Relaxed structures: Pmmn Cu3Al(001) on R-3m B(10-11)

2 cells of Cu3Al(001) on 2 of B(10-11), with [010] along [1-10-1]; the film is strained by +3.1% and −1.8% in the plane and +0.0% along its normal. The learned potential PET-MAD placed the film on the substrate, for up to three pairs of terminations. DFT then relaxed up to 6 Å on each side of the interface, with the rest of the substrate held and the rest of the film rigid, and the same atoms of each slab alone.

The strained slab of Pmmn Cu3Al(001) alone (12 Al and 36 Cu atoms), relaxed in r2SCAN+rVV10:
48
Lattice="2.448 4.4025 0 -7.344 4.4025 0 0 0 25.6" pbc="T T F"
Cu -0.007 1.464 6.981
Cu 1.198 3.644 6.981
Cu -3.679 3.665 6.981
Cu -2.474 5.845 6.981
Al -0.016 5.855 7.521
Al -3.688 8.056 7.521
Cu -1.24 3.654 7.585
Cu -4.912 5.855 7.585
Al 0.597 2.554 9.115
Al -3.075 4.755 9.115
Cu 1.821 4.755 9.136
Cu -1.851 6.957 9.136
Cu -1.85 2.552 9.843
Cu -5.522 4.753 9.843
Cu -0.628 4.758 9.843
Cu -4.3 6.959 9.843
Cu -0.018 1.451 11.311
Cu -3.69 3.652 11.311
Cu 1.211 3.658 11.311
Cu -2.461 5.859 11.311
Cu -1.239 3.655 12.069
Cu -4.911 5.856 12.069
Al -0.015 5.856 12.083
Al -3.687 8.057 12.083
Al 0.597 2.554 13.515
Al -3.075 4.755 13.515
Cu 1.821 4.755 13.528
Cu -1.851 6.957 13.528
Cu -1.848 2.556 14.272
Cu -5.52 4.757 14.272
Cu -0.629 4.753 14.273
Cu -4.301 6.955 14.273
Cu -0.01 1.461 15.744
Cu 1.205 3.648 15.744
Cu -3.682 3.663 15.744
Cu -2.467 5.849 15.744
Cu -1.238 3.653 16.437
Cu -4.91 5.855 16.437
Al -0.014 5.856 16.45
Al -3.686 8.057 16.45
Cu 1.823 4.752 17.992
Cu -1.849 6.953 17.992
Al 0.598 2.553 18.087
Al -3.074 4.754 18.087
Cu -1.857 2.549 18.588
Cu -5.529 4.75 18.588
Cu -0.618 4.758 18.589
Cu -4.29 6.959 18.589

The interface (12 Al, 96 B and 36 Cu atoms), relaxed in r2SCAN+rVV10:
144
Lattice="2.448 4.4025 0 -7.344 4.4025 0 0 0 40.96" pbc="T T F"
B -4.895 5.48 6.641
B 0.001 5.48 6.641
B -2.446 2.673 6.689
B -4.894 7.075 6.689
B -0.899 1.881 7.078
B 0.896 1.88 7.077
B -3.347 6.283 7.078
B -1.552 6.282 7.077
B -5.786 4.809 7.936
B -4.008 4.809 7.938
B -0.89 4.809 7.936
B 0.888 4.809 7.938
B -3.322 3.313 8.002
B -1.572 3.313 8.004
B 1.574 3.313 8.002
B -4.02 7.715 8.004
B -1.005 1.838 8.869
B 1.007 1.838 8.868
B -3.453 6.241 8.869
B -1.441 6.24 8.868
B -2.448 2.693 9.439
B -4.896 5.313 9.353
B 0 5.313 9.353
B -4.896 7.095 9.439
B 0.001 2.365 10.475
B -2.447 6.767 10.475
B -4.896 4.169 10.568
B 0 4.169 10.568
B -3.453 3.222 11.052
B -1.443 3.222 11.052
B 1.443 3.222 11.052
B -3.891 7.624 11.052
B -0.871 1.752 11.898
B 0.871 1.753 11.898
B -3.319 6.155 11.898
B -1.577 6.155 11.898
B -5.767 4.649 11.978
B -4.025 4.649 11.978
B -0.871 4.649 11.978
B 0.871 4.649 11.978
B -3.453 3.18 12.825
B -1.443 3.18 12.825
B 1.443 3.18 12.825
B -3.891 7.583 12.825
B 0 2.237 13.327
B -2.448 6.639 13.327
B -4.896 4.024 13.419
B 0 4.024 13.419
B -2.448 3.739 14.474
B -4.896 8.141 14.474
B 0 1.123 14.565
B -2.448 5.526 14.565
B -5.901 4.583 15.067
B -3.891 4.583 15.067
B -1.005 4.583 15.067
B 1.005 4.583 15.067
B -3.319 3.114 15.914
B -1.577 3.114 15.914
B 1.577 3.114 15.914
B -4.025 7.516 15.914
B -0.871 1.608 15.994
B 0.871 1.608 15.994
B -3.319 6.01 15.994
B -1.577 6.01 15.994
B -5.901 4.541 16.841
B -3.891 4.541 16.841
B -1.005 4.541 16.841
B 1.005 4.541 16.841
B -2.444 3.6 17.338
B -4.9 8.005 17.34
B 0 0.982 17.433
B -2.445 5.388 17.432
B -4.902 5.102 18.489
B 0.023 5.091 18.493
B -2.421 2.485 18.575
B -4.891 6.896 18.582
B -3.441 5.947 19.017
B -0.977 1.54 19.058
B -6.318 5.943 19.117
B -1.404 5.944 19.064
B -4.004 4.477 19.902
B -0.847 4.484 19.944
B 0.885 4.475 19.945
B -3.298 2.977 20.002
B -1.554 2.984 20.002
B 1.61 2.971 20.039
B -5.725 4.481 19.962
B -3.986 7.387 19.988
B -3.352 5.915 20.737
B -0.95 1.526 20.795
B -1.472 5.917 20.84
B -6.329 5.894 20.918
B -4.776 5.012 21.397
B 0.04 5.045 21.385
B -2.412 2.411 21.477
B -4.784 6.793 21.473
Cu -0.313 1.192 22.717
Cu -4.075 3.399 22.74
Al 0.83 3.391 22.771
Al -2.844 5.519 22.833
Cu -1.678 3.316 23.391
Cu -4.124 7.685 23.365
Cu -5.288 5.441 23.494
Cu -0.38 5.521 23.451
Cu 0.227 2.219 24.895
Cu 1.497 4.442 24.932
Cu -2.215 6.628 24.899
Cu -3.424 4.401 25.007
Cu -0.97 4.401 25.635
Al -2.21 2.211 25.7
Al -5.891 4.385 25.69
Cu -4.668 6.598 25.659
Al 0.855 3.306 27.126
Al -2.813 5.517 27.147
Cu -0.366 1.111 27.157
Cu -4.051 3.3 27.158
Cu -1.595 3.305 27.919
Cu -5.267 5.506 27.919
Cu -0.375 5.5 27.919
Cu -4.047 7.701 27.919
Cu 0.237 2.198 29.347
Cu -3.435 4.399 29.347
Cu 1.464 4.405 29.347
Cu -2.208 6.606 29.347
Al -2.21 2.201 30.095
Al -5.882 4.402 30.095
Cu -0.985 4.401 30.096
Cu -4.657 6.602 30.096
Cu -0.373 1.099 31.59
Cu -4.045 3.301 31.59
Al 0.852 3.301 31.567
Al -2.82 5.503 31.567
Cu -1.597 3.301 32.282
Cu -5.269 5.502 32.282
Cu -0.372 5.5 32.283
Cu -4.044 7.702 32.283
Cu 0.246 2.2 33.825
Cu -3.426 4.402 33.825
Cu 1.466 4.396 33.825
Cu -2.206 6.597 33.825
Cu -0.978 4.397 34.423
Cu -4.651 6.598 34.423
Al -2.205 2.197 34.472
Al -5.877 4.399 34.472

The strained slab of Pmmn Cu3Al(001) alone (12 Al and 36 Cu atoms), relaxed in r2SCAN+rVV10:
48
Lattice="2.448 4.4025 0 -7.344 4.4025 0 0 0 25.6" pbc="T T F"
Cu -0.282 1.12 7.011
Cu -3.954 3.321 7.011
Al 0.939 3.323 6.961
Al -2.733 5.524 6.961
Cu -1.51 3.319 7.608
Cu -5.182 5.52 7.608
Cu -0.281 5.527 7.608
Cu -3.954 7.728 7.608
Cu 0.327 2.223 9.15
Cu -3.345 4.424 9.15
Cu 1.551 4.425 9.151
Cu -2.121 6.626 9.151
Cu -0.897 4.425 9.842
Cu -4.569 6.626 9.842
Al -2.121 2.224 9.863
Al -5.793 4.425 9.863
Cu -0.285 1.122 11.335
Cu -3.957 3.323 11.335
Al 0.938 3.325 11.335
Al -2.734 5.526 11.335
Cu -1.508 3.328 12.085
Cu -5.18 5.529 12.085
Cu -0.287 5.523 12.085
Cu -3.959 7.725 12.085
Cu 0.324 2.221 13.514
Cu -3.348 4.423 13.514
Cu 1.552 4.429 13.514
Cu -2.12 6.63 13.514
Al -2.123 2.225 14.262
Al -5.795 4.426 14.262
Cu -0.898 4.424 14.263
Cu -4.57 6.625 14.263
Al 0.939 3.325 15.734
Al -2.733 5.526 15.734
Cu -0.286 1.123 15.756
Cu -3.958 3.324 15.756
Cu -1.51 3.324 16.448
Cu -5.181 5.526 16.448
Cu -0.285 5.524 16.449
Cu -3.957 7.725 16.449
Cu 0.333 2.224 17.991
Cu -3.339 4.425 17.991
Cu 1.553 4.42 17.991
Cu -2.119 6.621 17.991
Al -2.118 2.221 18.639
Al -5.789 4.422 18.639
Cu -0.891 4.42 18.589
Cu -4.563 6.622 18.589
